Relaxed crystal structures

Sc2Zr3Co13 (P3m1), relaxed in LDA:
{"group": "P3m1", "cell": {"a": 4.693, "c": 11.553}, "sites": [["Co", "1a", 0, 0, 0], ["Sc", "1a", 0, 0, 0.2386], ["Zr", "1b", "1/3", "2/3", 0.9375], ["Zr", "1c", "2/3", "1/3", 0.3407], ["Sc", "1c", "2/3", "1/3", 0.5931], ["Zr", "1b", "1/3", "2/3", 0.6774], ["Co", "1a", 0, 0, 0.6337], ["Co", "1c", "2/3", "1/3", 0.9686], ["Co", "1b", "1/3", "2/3", 0.2998], ["Co", "3d", 0.4999, 0.5001, 0.1314], ["Co", "3d", 0.1657, 0.8343, 0.4666], ["Co", "3d", 0.835, 0.165, 0.8053]]}

Sc2Zr3Co13 (P3m1), relaxed in r2SCAN:
{"group": "P3m1", "cell": {"a": 4.839, "c": 11.917}, "sites": [["Co", "1a", 0, 0, 0], ["Sc", "1a", 0, 0, 0.2344], ["Zr", "1b", "1/3", "2/3", 0.9296], ["Zr", "1c", "2/3", "1/3", 0.3339], ["Sc", "1c", "2/3", "1/3", 0.5849], ["Zr", "1b", "1/3", "2/3", 0.6709], ["Co", "1a", 0, 0, 0.6278], ["Co", "1c", "2/3", "1/3", 0.9596], ["Co", "1b", "1/3", "2/3", 0.2938], ["Co", "3d", 0.499, 0.501, 0.1245], ["Co", "3d", 0.1657, 0.8343, 0.4588], ["Co", "3d", 0.8347, 0.1653, 0.7981]]}
